Relaxed point defects in DyH3C3O6 (R3m)

Each is one defect in a periodic cell, named by the atoms that it adds and removes. Nearby atoms may have rearranged, and its site needn't be the most stable one. Unless it was free, the lattice is the bulk crystal's, which may come from another functional.

O in place of one H atom (C21Dy7H20O43, charge +1), loosely relaxed in r2SCAN:
91
Lattice="10.3407 0 0 5.1704 -8.9553 0 5.1704 -2.9851 -9.2211" pbc="T T T"
H 12.839 -7.395 -8.663
O 9.145 -5.265 -8.704
H 10.352 -3.099 -8.657
O 10.385 -7.493 -8.596
H 7.86 -7.404 -8.646
O 11.674 -5.243 -8.596
C 8.039 -4.674 -8.528
C 10.329 -8.742 -8.388
C 12.726 -4.565 -8.383
O 13.452 -10.12 -7.971
O 15.472 -6.592 -7.962
O 17.53 -10.103 -7.949
Dy 15.501 -8.951 -7.884
O 7.553 -4.482 -7.383
O 11.592 -11.146 -7.262
H 10.321 -9.076 -7.34
O 15.405 -4.469 -7.255
H 12.992 -4.37 -7.338
O 19.361 -11.172 -7.242
C 12.704 -10.562 -7.06
C 18.28 -10.546 -7.044
C 15.447 -5.725 -7.05
O 8.342 -7.188 -6.657
O 12.379 -7.137 -6.67
O 10.369 -3.629 -6.658
Dy 10.342 -5.964 -6.61
H 13.012 -10.432 -6.015
H 17.984 -10.381 -5.993
H 15.455 -6.056 -6.004
O 15.505 -10.461 -5.941
O 14.201 -8.21 -5.944
O 16.804 -8.183 -5.946
C 13.121 -7.573 -5.75
C 7.568 -7.584 -5.747
C 10.34 -2.763 -5.745
O 10.268 -9.588 -5.324
O 13.435 -4.088 -5.313
Dy 5.14 -2.968 -5.283
O 7.159 -4.158 -5.119
H 7.855 -7.416 -4.7
H 12.824 -7.395 -4.707
H 10.325 -3.098 -4.7
O 10.354 -7.461 -4.635
O 9.05 -5.233 -4.582
O 11.637 -5.226 -4.629
C 10.321 -8.712 -4.42
C 12.701 -4.568 -4.411
C 7.983 -4.622 -4.304
O 13.442 -10.089 -4.024
O 17.542 -10.08 -3.973
Dy 15.474 -8.936 -3.963
O 15.453 -6.602 -4.009
H 10.34 -9.037 -3.371
H 12.985 -4.417 -3.359
O 5.148 -4.475 -3.313
O 3.855 -2.212 -3.267
O 6.448 -2.22 -3.325
H 7.742 -4.477 -3.219
C 5.129 -5.729 -3.103
C 2.779 -1.587 -3.082
C 7.53 -1.583 -3.113
O 8.305 -7.137 -2.693
O 12.392 -7.139 -2.693
O 10.334 -3.634 -2.692
Dy 10.367 -5.982 -2.617
H 5.13 -6.057 -2.053
H 7.82 -1.426 -2.067
O 6.454 -8.188 -2
O 14.212 -8.215 -1.982
O 10.32 -1.501 -2.015
H 2.47 -1.431 -2.005
C 7.549 -7.577 -1.788
C 13.133 -7.579 -1.776
C 10.326 -2.754 -1.792
O 3.149 -4.163 -1.387
O 7.233 -4.174 -1.408
O 5.214 -0.628 -1.401
Dy 5.209 -2.99 -1.343
O 10.348 -7.469 -0.672
H 7.843 -7.433 -0.738
H 12.841 -7.407 -0.731
O 9.059 -5.231 -0.666
O 11.649 -5.213 -0.668
H 10.327 -3.071 -0.742
C 10.362 -8.727 -0.479
C 7.981 -4.601 -0.483
C 12.738 -4.59 -0.472
O 2.113 -1.229 -0.256
O 5.11 -6.63 -0.076
O 8.297 -1.128 -0.075
Dy 10.327 -0.004 -0.005

O in place of one H atom (C21Dy7H20O43, charge -1), loosely relaxed in r2SCAN:
91
Lattice="10.3407 0 0 5.1704 -8.9553 0 5.1704 -2.9851 -9.2211" pbc="T T T"
O 7.043 -4.223 -9.152
Dy 5.181 -3.007 -9.157
O 9.115 -5.018 -9.081
H 7.854 -7.345 -8.676
H 10.376 -3.068 -8.719
O 10.302 -7.447 -8.622
H 12.825 -7.394 -8.631
O 11.649 -5.222 -8.56
C 7.983 -4.797 -8.484
C 10.336 -8.699 -8.391
C 12.724 -4.586 -8.344
O 13.473 -10.133 -7.966
O 17.494 -10.148 -7.966
Dy 15.488 -8.926 -7.878
O 15.498 -6.567 -7.931
O 11.619 -11.161 -7.25
O 19.365 -11.144 -7.262
H 10.33 -9.014 -7.343
O 7.903 -5.179 -7.282
H 12.986 -4.384 -7.3
O 15.428 -4.461 -7.167
C 12.73 -10.581 -7.052
C 18.26 -10.555 -7.055
C 15.589 -5.711 -7.009
O 12.286 -7.15 -6.671
Dy 10.126 -5.918 -6.652
O 10.293 -3.58 -6.704
O 8.438 -7.607 -6.607
H 13.043 -10.455 -6.011
H 17.965 -10.406 -6.011
O 14.16 -8.166 -5.968
H 15.772 -6.059 -5.988
O 15.466 -10.442 -5.923
O 16.759 -8.243 -5.911
C 13.061 -7.544 -5.768
C 10.264 -2.749 -5.763
C 7.577 -7.743 -5.714
O 10.346 -9.555 -5.327
O 13.404 -4.04 -5.315
Dy 5.161 -2.938 -5.26
O 7.227 -3.932 -5.181
H 7.811 -7.437 -4.688
H 12.798 -7.355 -4.722
O 11.581 -5.166 -4.66
H 10.215 -3.112 -4.731
O 10.332 -7.432 -4.609
O 8.981 -5.22 -4.634
C 10.355 -8.687 -4.413
C 7.895 -4.601 -4.366
C 12.667 -4.548 -4.429
O 13.439 -10.05 -4.009
O 17.518 -10.112 -3.97
O 15.477 -6.599 -4.004
Dy 15.473 -8.931 -3.944
H 10.394 -9.022 -3.371
H 12.975 -4.456 -3.381
H 7.559 -4.659 -3.325
O 5.139 -4.466 -3.345
O 3.865 -2.173 -3.27
O 6.459 -2.192 -3.304
C 5.147 -5.715 -3.109
C 2.761 -1.579 -3.056
C 7.553 -1.585 -3.096
O 8.301 -7.138 -2.678
O 12.399 -7.072 -2.703
O 10.297 -3.614 -2.698
Dy 10.337 -5.954 -2.646
H 5.172 -6.024 -2.056
H 7.878 -1.481 -2.055
O 6.459 -8.196 -1.984
O 14.198 -8.185 -1.98
O 10.304 -1.49 -2.008
H 2.466 -1.435 -2.007
C 7.555 -7.59 -1.768
C 13.126 -7.534 -1.783
C 10.317 -2.741 -1.789
O 5.48 -0.527 -1.458
O 3.157 -4.225 -1.426
O 7.217 -4.156 -1.378
Dy 5.218 -2.949 -1.367
H 7.857 -7.461 -0.722
O 10.352 -7.408 -0.691
H 12.83 -7.37 -0.742
O 11.629 -5.179 -0.66
H 10.347 -3.063 -0.742
O 9.043 -5.207 -0.648
C 10.457 -8.669 -0.524
C 7.955 -4.581 -0.452
C 12.736 -4.572 -0.491
O 5.201 -6.597 -0.068
O 8.326 -1.193 -0.035

O in place of one C atom (C20Dy7H21O43, charge +2), loosely relaxed in r2SCAN:
91
Lattice="10.3407 0 0 5.1704 -8.9553 0 5.1704 -2.9851 -9.2211" pbc="T T T"
H 12.84 -7.405 -8.693
H 7.834 -7.247 -8.696
O 10.333 -7.428 -8.601
O 8.966 -5.266 -8.569
O 11.594 -5.215 -8.586
H 10.297 -3.079 -8.596
C 10.296 -8.686 -8.393
C 12.679 -4.576 -8.387
O 7.998 -4.41 -8.398
O 13.478 -10.086 -7.996
O 17.539 -10.124 -7.982
O 15.514 -6.597 -7.977
Dy 15.526 -8.937 -7.9
O 11.673 -11.216 -7.312
O 19.378 -11.18 -7.279
H 10.273 -9.01 -7.344
O 15.559 -4.474 -7.271
H 12.974 -4.421 -7.339
C 12.704 -10.492 -7.099
C 18.288 -10.55 -7.074
C 15.514 -5.733 -7.07
O 12.43 -7.169 -6.654
O 8.324 -7.021 -6.62
O 10.097 -3.692 -6.614
Dy 10.447 -6.036 -6.55
H 7.841 -4.101 -6.215
H 12.92 -10.241 -6.052
O 15.524 -10.504 -5.994
H 18.007 -10.38 -6.024
O 16.865 -8.203 -5.986
H 15.485 -6.062 -6.021
O 14.263 -8.22 -5.936
C 7.593 -7.568 -5.744
C 13.177 -7.595 -5.732
C 10.309 -2.787 -5.747
O 7.342 -4.058 -5.372
O 13.439 -4.109 -5.36
O 10.291 -9.574 -5.336
Dy 5.089 -2.924 -5.336
H 7.889 -7.487 -4.689
H 12.885 -7.426 -4.689
H 10.448 -3.092 -4.701
O 10.362 -7.466 -4.604
O 11.642 -5.225 -4.635
O 9.052 -5.234 -4.544
C 10.318 -8.72 -4.412
C 8.015 -4.611 -4.366
C 12.719 -4.58 -4.439
O 13.513 -10.153 -4.048
O 17.562 -10.128 -4.035
Dy 15.536 -8.967 -3.963
O 15.581 -6.641 -4.045
H 10.299 -9.065 -3.368
O 5.234 -4.496 -3.426
H 7.564 -4.448 -3.385
H 13.026 -4.433 -3.395
O 6.488 -2.239 -3.363
O 3.884 -2.255 -3.342
C 5.187 -5.746 -3.169
C 2.81 -1.613 -3.14
C 7.573 -1.604 -3.144
O 12.391 -7.157 -2.708
O 8.309 -7.145 -2.689
O 10.353 -3.636 -2.699
Dy 10.391 -6.006 -2.574
H 5.111 -6.034 -2.112
H 2.533 -1.432 -2.089
H 7.835 -1.418 -2.094
O 14.229 -8.21 -2.008
O 10.361 -1.516 -1.975
O 6.495 -8.232 -1.947
C 7.57 -7.569 -1.765
C 13.144 -7.577 -1.796
C 10.33 -2.776 -1.781
O 3.2 -4.195 -1.433
O 7.248 -4.19 -1.449
Dy 5.24 -3.049 -1.431
O 4.99 -0.711 -1.305
H 12.862 -7.401 -0.75
O 10.366 -7.519 -0.687
H 7.852 -7.37 -0.724
O 9.07 -5.229 -0.68
O 11.689 -5.207 -0.677
H 10.289 -3.111 -0.739
C 7.98 -4.604 -0.506
C 12.757 -4.543 -0.511
C 10.281 -8.757 -0.434
O 5.119 -6.568 -0.081
O 1.961 -1.41 -0.148
O 8.246 -1.138 -0.077
Dy 15.422 -8.896 -0.023

O in place of one C atom (C20Dy7H21O43, charge +1, atomic moments summing to 0.9 μB), loosely relaxed in r2SCAN:
91
Lattice="10.3407 0 0 5.1704 -8.9553 0 5.1704 -2.9851 -9.2211" pbc="T T T"
H 12.821 -7.394 -8.711
H 7.821 -7.288 -8.654
O 10.352 -7.448 -8.611
O 11.639 -5.231 -8.614
H 10.286 -3.11 -8.643
O 9.052 -5.232 -8.509
C 10.33 -8.705 -8.4
C 12.72 -4.589 -8.402
O 7.947 -4.506 -8.219
O 13.458 -10.089 -7.979
O 17.537 -10.117 -7.993
O 15.471 -6.596 -7.977
Dy 15.516 -8.944 -7.906
H 10.307 -9.027 -7.351
H 12.994 -4.418 -7.355
O 11.655 -11.204 -7.258
O 19.372 -11.177 -7.286
O 15.53 -4.477 -7.252
C 12.716 -10.52 -7.065
C 18.28 -10.548 -7.082
C 15.495 -5.739 -7.061
O 12.423 -7.159 -6.665
O 8.318 -7.058 -6.622
Dy 10.432 -6.012 -6.589
O 10.278 -3.664 -6.624
H 7.582 -4.332 -6.329
O 15.526 -10.476 -5.978
H 17.994 -10.385 -6.036
H 12.983 -10.316 -6.021
O 16.845 -8.201 -5.976
H 15.494 -6.076 -6.017
O 14.245 -8.215 -5.931
C 7.586 -7.583 -5.739
C 13.161 -7.586 -5.736
C 10.364 -2.766 -5.74
O 7.23 -4.162 -5.426
O 13.424 -4.11 -5.351
O 10.282 -9.562 -5.349
Dy 5.051 -2.91 -5.316
H 7.884 -7.497 -4.686
H 12.862 -7.413 -4.695
H 10.441 -3.067 -4.687
O 10.353 -7.451 -4.622
O 9.039 -5.208 -4.62
O 11.635 -5.229 -4.619
C 10.316 -8.705 -4.425
C 7.987 -4.615 -4.432
C 12.706 -4.574 -4.425
O 13.523 -10.163 -4.037
O 17.557 -10.129 -4.034
Dy 15.54 -8.962 -3.951
O 15.57 -6.622 -4.035
H 10.313 -9.046 -3.383
O 5.199 -4.483 -3.394
H 7.576 -4.404 -3.441
H 13.009 -4.413 -3.384
O 6.487 -2.251 -3.389
O 3.88 -2.235 -3.329
C 5.17 -5.735 -3.148
C 2.793 -1.605 -3.122
C 7.563 -1.607 -3.148
O 12.397 -7.154 -2.698
O 8.322 -7.117 -2.699
O 10.336 -3.636 -2.697
Dy 10.397 -5.993 -2.581
H 5.101 -6.036 -2.095
H 2.514 -1.44 -2.078
H 7.801 -1.412 -2.094
O 6.505 -8.215 -1.983
O 14.237 -8.213 -2.004
O 10.376 -1.513 -1.984
C 7.581 -7.565 -1.784
C 13.152 -7.586 -1.788
C 10.35 -2.769 -1.782
O 7.231 -4.173 -1.465
O 3.167 -4.149 -1.394
Dy 5.198 -2.998 -1.383
O 5.154 -0.662 -1.383
O 10.35 -7.496 -0.674
H 7.866 -7.395 -0.74
H 12.87 -7.418 -0.742
O 9.051 -5.219 -0.692
O 11.672 -5.204 -0.671
H 10.342 -3.099 -0.737
C 10.32 -8.751 -0.468
C 7.961 -4.591 -0.524
C 12.74 -4.539 -0.474
O 5.169 -6.591 -0.083
O 2.045 -1.232 -0.086
O 8.302 -1.167 -0.088
Dy 15.486 -8.934 -0.005

Dy in place of one O atom (C21Dy8H21O41, charge -1), loosely relaxed in r2SCAN:
91
Lattice="10.3407 0 0 5.1704 -8.9553 0 5.1704 -2.9851 -9.2211" pbc="T T T"
H 12.76 -7.386 -8.685
C 8.74 -3.772 -8.69
H 10.745 -3.245 -8.729
O 10.277 -7.358 -8.479
O 11.707 -5.255 -8.539
C 12.788 -4.608 -8.36
C 10.357 -8.619 -8.305
Dy 7.362 -5.797 -8.349
Dy 15.507 -9.124 -8.167
O 17.55 -10.279 -7.974
O 15.457 -6.694 -7.973
O 13.207 -9.791 -7.902
H 8.679 -3.303 -7.698
H 10.401 -8.977 -7.269
O 15.665 -4.606 -7.299
H 13.034 -4.359 -7.321
O 19.423 -11.252 -7.238
O 11.596 -11.171 -7.198
C 18.312 -10.65 -7.054
C 15.223 -5.794 -7.118
C 12.686 -10.519 -7.031
O 12.453 -7.128 -6.563
O 8.379 -6.885 -6.573
O 10.704 -3.633 -6.492
Dy 10.544 -5.905 -6.434
H 14.714 -6.024 -6.187
H 13.144 -10.587 -6.038
O 15.551 -10.438 -5.977
H 18.027 -10.449 -6.014
O 16.898 -8.039 -5.963
O 14.251 -8.237 -5.86
C 13.141 -7.677 -5.654
C 7.709 -7.608 -5.743
C 10.502 -2.708 -5.664
O 7.238 -4.287 -5.446
O 10.377 -9.61 -5.288
O 13.517 -4.238 -5.257
Dy 5.201 -3.009 -5.269
H 8.189 -7.817 -4.791
H 12.77 -7.633 -4.623
O 10.374 -7.497 -4.584
O 9.124 -5.176 -4.627
H 10.427 -2.971 -4.6
O 11.725 -5.288 -4.453
C 7.989 -4.633 -4.487
C 10.381 -8.752 -4.367
C 12.775 -4.594 -4.302
O 15.431 -6.575 -4.056
O 13.543 -10.18 -3.982
O 17.547 -10.029 -4.046
Dy 15.51 -8.933 -3.941
H 7.645 -4.458 -3.461
O 6.502 -2.287 -3.399
O 3.828 -2.243 -3.422
H 10.373 -9.083 -3.314
O 5.122 -4.474 -3.308
H 13.027 -4.297 -3.276
C 2.811 -1.533 -3.16
C 5.082 -5.731 -3.124
C 7.563 -1.651 -3.117
O 8.211 -7.086 -2.796
O 12.295 -7.346 -2.663
O 10.262 -3.612 -2.72
Dy 10.313 -6.073 -2.492
O 6.377 -8.1 -2.053
H 5.035 -6.076 -2.085
H 7.774 -1.474 -2.054
H 2.603 -1.312 -2.106
O 10.439 -1.503 -1.968
O 14.202 -8.234 -1.931
C 7.48 -7.489 -1.861
C 10.329 -2.764 -1.805
C 13.033 -7.757 -1.735
O 7.088 -4.171 -1.419
O 5.042 -0.827 -1.401
Dy 5.086 -2.959 -1.338
O 2.925 -3.696 -1.002
H 7.796 -7.321 -0.829
O 11.499 -5.34 -0.819
H 10.267 -3.128 -0.773
H 12.669 -7.707 -0.705
O 8.932 -5.209 -0.724
O 9.926 -7.661 -0.505
C 7.851 -4.584 -0.51
H 13.446 -5.631 -0.275
C 12.692 -4.841 -0.266
C 4.762 -0.137 -0.229
O 2.236 -0.772 -0.059
Dy 5.308 -8.848 -0.029
O 5.221 -6.483 -0.013
O 8.425 -1.269 -0.038

Dy in place of one O atom (C21Dy8H21O41, charge -3), loosely relaxed in r2SCAN:
91
Lattice="10.3407 0 0 5.1704 -8.9553 0 5.1704 -2.9851 -9.2211" pbc="T T T"
Dy 10.504 -11.904 -9.201
O 10.413 -9.477 -9.195
O 13.666 -4.356 -9.188
C 8.777 -3.785 -8.787
H 10.765 -3.211 -8.759
H 12.831 -7.387 -8.625
Dy 7.388 -5.872 -8.585
O 10.212 -7.355 -8.48
O 11.718 -5.264 -8.517
C 10.258 -8.618 -8.287
C 12.858 -4.743 -8.299
Dy 15.639 -9.012 -8.093
O 17.612 -10.317 -7.965
O 13.302 -9.804 -7.951
O 15.703 -6.785 -7.935
H 8.701 -3.371 -7.775
H 13.153 -4.632 -7.25
O 11.648 -11.129 -7.242
H 10.184 -8.965 -7.249
O 14.287 -2.382 -7.228
C 12.739 -10.479 -7.069
O 5.75 -4.685 -7.079
C 18.372 -10.682 -7.043
C 15.922 -6.056 -6.745
O 12.273 -7.203 -6.576
O 8.089 -6.536 -6.62
O 10.643 -3.683 -6.499
Dy 10.309 -5.952 -6.419
H 13.16 -10.519 -6.061
H 15.074 -6.166 -6.074
O 15.549 -10.474 -6.007
H 18.117 -10.429 -6.008
C 6.803 -6.747 -5.971
O 14.132 -8.236 -5.891
O 16.814 -8.088 -5.859
C 13.021 -7.68 -5.675
C 10.466 -2.744 -5.682
O 10.361 -9.665 -5.334
O 13.573 -4.325 -5.269
O 7.568 -3.857 -5.258
Dy 5.332 -3.101 -5.339
H 6.894 -6.295 -4.979
O 10.231 -7.554 -4.62
H 12.694 -7.603 -4.633
H 10.39 -2.99 -4.615
O 11.736 -5.343 -4.476
O 9.185 -5.183 -4.491
C 10.283 -8.809 -4.416
C 12.811 -4.682 -4.33
C 8.116 -4.515 -4.342
O 17.514 -10.203 -4.061
Dy 15.58 -8.892 -4.078
O 13.571 -10.149 -3.973
O 15.191 -6.629 -3.908
O 3.878 -2.295 -3.461
H 10.272 -9.139 -3.364
O 5.238 -4.517 -3.326
H 7.672 -4.523 -3.341
H 13.068 -4.405 -3.297
O 6.53 -2.243 -3.348
C 2.85 -1.602 -3.196
C 7.622 -1.65 -3.096
C 4.989 -5.733 -3.046
O 8.15 -7.086 -2.826
O 12.275 -7.447 -2.662
O 10.268 -3.616 -2.69
Dy 10.318 -6.176 -2.456
H 2.696 -1.29 -2.155
O 6.332 -8.11 -2.075
H 4.892 -5.99 -1.984
H 7.893 -1.539 -2.038
C 7.428 -7.487 -1.886
O 10.475 -1.531 -1.901
O 14.163 -8.287 -1.823
C 10.351 -2.792 -1.757
C 12.969 -7.866 -1.696
O 7.123 -4.183 -1.352
Dy 5.153 -2.929 -1.356
O 5.137 -0.794 -1.449
O 3.054 -3.807 -1.207
H 7.741 -7.306 -0.854
O 11.561 -5.357 -0.889
H 12.525 -7.874 -0.7
O 8.984 -5.201 -0.694
H 10.284 -3.174 -0.725
O 9.967 -7.631 -0.558
H 13.532 -5.778 -0.563
C 7.908 -4.586 -0.453
C 12.828 -4.955 -0.421
C 4.8 -0.101 -0.283
O 2.277 -0.746 -0.171

Dy in place of one O atom (C21Dy8H21O41, charge +2, atomic moments summing to 0.6 μB), loosely relaxed in r2SCAN:
91
Lattice="10.3407 0 0 5.1704 -8.9553 0 5.1704 -2.9851 -9.2211" pbc="T T T"
O 13.694 -4.311 -9.154
O 7.08 -4.227 -9.153
H 12.79 -7.389 -8.697
H 10.356 -3.039 -8.652
H 7.771 -7.323 -8.621
O 11.697 -5.198 -8.626
O 10.326 -7.425 -8.516
O 9.018 -5.175 -8.523
C 10.385 -8.687 -8.383
C 12.763 -4.569 -8.344
C 7.946 -4.535 -8.286
O 13.373 -10.227 -8.001
Dy 15.397 -9.06 -7.998
O 17.531 -10.116 -7.931
O 15.794 -6.79 -7.689
H 10.419 -9.074 -7.357
O 19.39 -11.234 -7.325
H 12.878 -4.252 -7.3
O 11.572 -11.274 -7.185
H 7.776 -4.235 -7.24
C 18.242 -10.731 -7.091
C 12.667 -10.628 -7.04
C 15.285 -5.872 -7.012
H 14.2 -5.76 -6.976
O 10.56 -3.576 -6.697
O 12.384 -7.166 -6.63
Dy 10.439 -5.888 -6.556
O 8.3 -6.932 -6.405
O 5.629 -5.025 -6.329
H 17.883 -10.814 -6.058
H 12.987 -10.41 -6.015
O 15.512 -10.431 -5.96
H 8.481 -8.923 -6.026
O 14.216 -8.253 -5.958
C 7.835 -8.048 -6.014
C 10.536 -2.725 -5.773
C 13.117 -7.654 -5.728
O 17.001 -8.099 -5.538
O 10.372 -9.54 -5.277
O 13.542 -4.09 -5.294
Dy 5.182 -2.889 -5.158
C 8.197 -3.925 -4.878
H 12.812 -7.548 -4.68
Dy 7.052 -5.859 -4.677
O 9.087 -5.016 -4.656
H 10.712 -3.051 -4.744
O 10.295 -7.418 -4.581
O 11.732 -5.221 -4.623
H 8.669 -2.981 -4.645
C 10.392 -8.667 -4.363
C 12.781 -4.545 -4.398
O 17.531 -10.227 -3.967
O 13.351 -10.005 -3.924
Dy 15.449 -9.088 -3.911
O 15.345 -6.736 -3.892
O 5.294 -4.622 -3.351
H 10.472 -8.994 -3.32
H 13.021 -4.349 -3.345
O 3.889 -2.267 -3.252
O 6.422 -2.229 -3.234
C 4.787 -5.767 -3.107
C 2.774 -1.68 -3.051
C 7.502 -1.599 -3.017
O 8.104 -6.911 -2.86
O 12.337 -7.156 -2.673
Dy 10.348 -5.862 -2.663
O 10.436 -3.57 -2.679
H 14.56 -5.905 -2.192
O 6.459 -8.181 -2.042
H 2.477 -1.534 -2.004
H 7.848 -1.535 -1.978
O 10.337 -1.466 -1.964
O 14.146 -8.229 -1.911
C 7.508 -7.5 -1.897
C 10.384 -2.721 -1.758
C 13.037 -7.62 -1.74
O 7.175 -4.207 -1.449
O 5.118 -0.647 -1.368
O 3.15 -4.166 -1.337
Dy 5.168 -2.978 -1.256
H 7.928 -7.398 -0.893
O 10.239 -7.461 -0.736
H 12.71 -7.479 -0.703
O 9.029 -5.2 -0.681
O 11.633 -5.22 -0.662
H 10.384 -3.057 -0.716
C 10.296 -8.712 -0.486
C 7.919 -4.589 -0.515
C 12.701 -4.569 -0.441
Dy 5.19 -8.83 -0.075
O 5.239 -6.515 -0.124

Dy in place of one O atom (C21Dy8H21O41, charge -2, atomic moments summing to 0.7 μB), loosely relaxed in r2SCAN:
91
Lattice="10.3407 0 0 5.1704 -8.9553 0 5.1704 -2.9851 -9.2211" pbc="T T T"
Dy 10.466 -11.893 -9.209
O 10.397 -9.497 -9.197
O 13.637 -4.343 -9.185
C 8.792 -3.767 -8.78
H 10.776 -3.193 -8.733
H 12.862 -7.382 -8.612
Dy 7.307 -5.767 -8.642
O 10.206 -7.375 -8.49
O 11.699 -5.275 -8.532
C 10.294 -8.631 -8.286
C 12.829 -4.734 -8.298
O 17.62 -10.2 -7.964
Dy 15.522 -9.075 -7.974
O 13.251 -9.832 -7.933
O 15.736 -6.848 -7.94
H 8.724 -3.371 -7.76
O 11.602 -11.157 -7.23
H 10.273 -8.973 -7.243
H 13.111 -4.614 -7.247
O 14.249 -2.359 -7.244
O 5.755 -4.725 -7.128
C 18.357 -10.627 -7.044
C 12.689 -10.51 -7.049
C 15.912 -6.092 -6.757
O 8.047 -6.557 -6.73
O 12.266 -7.216 -6.578
O 10.624 -3.697 -6.493
Dy 10.296 -5.974 -6.413
H 15.047 -6.177 -6.106
H 13.115 -10.55 -6.042
O 15.534 -10.493 -5.987
H 18.095 -10.401 -6.005
C 6.795 -6.766 -6.003
O 14.13 -8.256 -5.912
O 16.803 -8.104 -5.86
C 13.022 -7.689 -5.684
C 10.461 -2.767 -5.668
O 10.35 -9.666 -5.329
O 13.571 -4.336 -5.288
O 7.534 -3.883 -5.268
Dy 5.298 -3.103 -5.327
H 6.932 -6.309 -5.021
O 10.216 -7.551 -4.614
H 12.714 -7.599 -4.637
H 10.404 -3.014 -4.6
O 11.727 -5.341 -4.49
O 9.164 -5.2 -4.506
C 10.28 -8.807 -4.412
C 12.804 -4.686 -4.35
C 8.1 -4.523 -4.349
O 17.519 -10.216 -4.051
Dy 15.591 -8.895 -4.064
O 13.58 -10.148 -3.975
O 15.217 -6.614 -3.922
H 10.288 -9.136 -3.361
O 3.889 -2.295 -3.44
O 5.243 -4.504 -3.312
H 7.675 -4.509 -3.341
H 13.07 -4.399 -3.325
O 6.537 -2.24 -3.339
C 2.863 -1.593 -3.188
C 7.634 -1.645 -3.096
C 5.032 -5.731 -3.049
O 8.154 -7.081 -2.803
O 10.269 -3.644 -2.661
O 12.252 -7.401 -2.638
Dy 10.276 -6.169 -2.462
H 2.719 -1.254 -2.154
O 6.334 -8.117 -2.068
H 4.986 -6.014 -1.99
H 7.908 -1.53 -2.039
C 7.425 -7.488 -1.868
O 10.48 -1.554 -1.864
O 14.14 -8.274 -1.82
C 12.945 -7.863 -1.689
C 10.322 -2.812 -1.73
Dy 5.234 -2.886 -1.356
O 5.17 -0.761 -1.435
O 7.182 -4.17 -1.345
O 3.068 -3.802 -1.224
H 7.727 -7.305 -0.833
O 11.638 -5.274 -0.833
H 12.499 -7.896 -0.692
O 9.025 -5.214 -0.663
C 12.926 -4.972 -0.669
H 10.213 -3.189 -0.698
H 13.636 -5.784 -0.576
O 9.976 -7.608 -0.537
C 7.951 -4.583 -0.438
C 9.992 -9.035 -0.268
O 2.281 -0.716 -0.147

H in place of one O atom (C21Dy7H22O41, charge +1), loosely relaxed in r2SCAN:
91
Lattice="10.3407 0 0 5.1704 -8.9553 0 5.1704 -2.9851 -9.2211" pbc="T T T"
Dy 5.196 -3 -9.213
H 12.811 -7.398 -8.685
O 10.366 -7.483 -8.6
H 7.872 -7.406 -8.649
O 9.062 -5.232 -8.603
O 11.665 -5.236 -8.6
H 10.35 -3.111 -8.647
C 10.373 -8.74 -8.388
C 7.984 -4.607 -8.377
C 12.757 -4.614 -8.388
O 17.521 -10.114 -8.004
O 13.429 -10.133 -7.944
Dy 15.487 -8.94 -7.898
O 15.49 -6.565 -7.943
O 19.358 -11.177 -7.306
H 10.357 -9.062 -7.34
H 7.714 -4.443 -7.326
H 13.028 -4.44 -7.341
O 11.655 -11.233 -7.127
C 18.267 -10.546 -7.096
O 15.555 -4.478 -7.129
C 12.727 -10.548 -6.989
C 15.498 -5.748 -6.989
O 12.4 -7.157 -6.647
O 8.296 -7.056 -6.632
Dy 10.393 -5.998 -6.636
O 10.264 -3.657 -6.632
H 17.98 -10.38 -6.051
O 15.529 -10.471 -5.981
H 13.039 -10.332 -5.962
O 16.834 -8.213 -5.978
H 15.468 -6.125 -5.961
O 14.228 -8.216 -5.926
C 7.566 -7.577 -5.744
C 13.142 -7.588 -5.725
C 10.346 -2.763 -5.745
O 10.173 -9.528 -5.335
H 7.396 -4.259 -5.287
O 13.337 -4.046 -5.336
Dy 4.951 -2.859 -5.284
H 7.856 -7.47 -4.691
H 12.847 -7.419 -4.682
H 10.398 -3.066 -4.692
O 10.327 -7.424 -4.619
O 9.024 -5.207 -4.604
O 11.594 -5.231 -4.616
C 10.265 -8.673 -4.412
C 7.981 -4.601 -4.409
C 12.644 -4.553 -4.412
O 13.537 -10.169 -4.027
O 17.558 -10.139 -4.011
O 15.571 -6.64 -4.027
Dy 15.539 -8.971 -3.938
O 5.208 -4.481 -3.453
H 10.292 -9.017 -3.37
H 7.619 -4.39 -3.397
H 12.957 -4.404 -3.371
O 6.483 -2.267 -3.448
O 3.863 -2.231 -3.268
C 5.177 -5.725 -3.17
C 7.546 -1.619 -3.168
C 2.771 -1.602 -3.074
O 12.397 -7.157 -2.688
O 8.313 -7.111 -2.696
O 10.318 -3.644 -2.694
Dy 10.38 -5.99 -2.561
H 5.116 -5.999 -2.108
H 7.754 -1.426 -2.107
O 6.494 -8.211 -1.996
O 14.237 -8.221 -1.997
O 10.358 -1.517 -1.997
H 2.472 -1.43 -2.035
C 7.569 -7.565 -1.785
C 13.153 -7.594 -1.78
C 10.337 -2.77 -1.784
O 3.175 -4.2 -1.391
O 7.221 -4.17 -1.438
O 5.223 -0.649 -1.389
Dy 5.194 -2.997 -1.331
O 10.339 -7.487 -0.669
H 7.854 -7.405 -0.739
H 12.87 -7.43 -0.734
O 9.043 -5.221 -0.668
O 11.655 -5.21 -0.668
H 10.339 -3.096 -0.738
C 10.361 -8.744 -0.469
C 7.952 -4.592 -0.498
C 12.755 -4.601 -0.47
O 5.224 -6.626 -0.073
O 8.351 -1.211 -0.073
O 2.037 -1.176 -0.035
